Relaxed structures: In0.3125Ga0.6875As0.1875Sb0.8125/Al0.75Ga0.25As0.1875Sb0.8125 on GaSb(001)

Each layer is strained to the substrate's lattice, and an alloy is one quasirandom cell.

A superlattice of the two layers (Al18As8Ga21In9Sb40), relaxed in r2SCAN:
96
Lattice="8.6394 0 0 0 8.6394 0 0 0 36.6253" pbc="T T T"
In 0.044 8.638 0.83
In 4.275 8.636 0.833
In 4.366 4.34 0.875
Ga 8.602 4.354 0.865
As 6.583 4.404 2.32
Sb 2.071 4.32 2.484
Sb 6.483 8.552 2.459
Sb 2.156 0.014 2.629
In 6.519 2.284 3.906
Ga 6.506 6.348 3.862
Ga 2.132 2.218 4.09
Ga 2.148 6.435 4.059
Sb 4.392 6.415 5.462
Sb 8.576 6.43 5.497
Sb 4.295 2.205 5.578
Sb 0.033 2.192 5.666
Ga 4.357 8.598 6.982
Ga 8.613 8.572 7.035
Ga 4.433 4.347 7.098
Ga 8.527 4.376 7.146
Sb 2.179 4.428 8.477
Sb 2.175 8.517 8.503
As 6.458 4.351 8.553
Sb 6.474 8.632 8.569
Ga 6.49 2.288 9.952
Ga 6.404 6.381 10.025
In 2.13 2.185 10.07
Ga 2.249 6.433 10.122
As 4.348 6.42 11.44
Sb 8.623 6.364 11.529
Sb 4.445 2.196 11.568
Sb 8.495 2.306 11.656
In 4.341 8.493 13.044
In 8.618 8.611 13.14
In 4.407 4.448 13.194
Ga 8.528 4.389 13.278
Sb 2.081 4.341 14.767
As 6.545 4.466 14.763
Sb 6.452 8.508 14.811
Sb 2.186 8.628 14.814
In 6.474 2.261 16.227
Ga 2.169 2.183 16.293
Ga 6.503 6.387 16.323
Ga 2.142 6.462 16.322
Sb 4.315 6.448 17.827
Sb 0.078 2.15 17.877
Sb 4.244 2.174 17.889
Sb 0.009 6.47 17.863
Ga 0.017 4.315 19.36
Ga 4.302 4.328 19.375
Al 0.095 8.627 19.424
Al 4.226 8.616 19.397
As 2.165 8.62 20.823
Sb 2.155 4.326 20.877
Sb 6.483 4.311 20.876
Sb 6.475 8.636 20.871
Al 2.16 2.039 22.249
Al 2.156 6.589 22.273
Al 6.477 2.151 22.421
Al 6.48 6.478 22.418
Sb 0.061 2.139 23.873
Sb 4.255 2.138 23.87
Sb 0.055 6.495 23.884
Sb 4.26 6.491 23.877
Al 0.121 0.001 25.438
Ga 0.123 4.314 25.389
Al 4.184 4.312 25.397
Al 4.199 8.638 25.425
As 2.164 0.001 26.844
As 2.157 4.315 26.832
Sb 6.481 4.32 26.818
Sb 6.476 8.635 26.817
Ga 2.163 2.166 28.181
Al 2.161 6.474 28.151
Al 6.477 2.143 28.339
Al 6.479 6.494 28.354
Sb 0.057 2.139 29.774
Sb 4.263 2.137 29.793
Sb 0.065 6.499 29.779
Sb 4.256 6.505 29.794
Ga 0.031 4.316 31.243
Ga 4.287 4.32 31.258
Al 0.14 0.001 31.359
Al 4.18 0.003 31.397
Sb 6.485 4.321 32.735
Sb 6.502 0.007 32.774
Sb 2.152 4.315 32.783
As 2.136 0.013 32.854
Al 2.136 6.556 34.221
Al 2.133 2.095 34.258
Al 6.503 2.175 34.3
Al 6.498 6.473 34.296
Sb 4.289 6.479 35.734
Sb 4.309 2.17 35.759
Sb 0.025 6.407 35.822
Sb 0.007 2.261 35.858
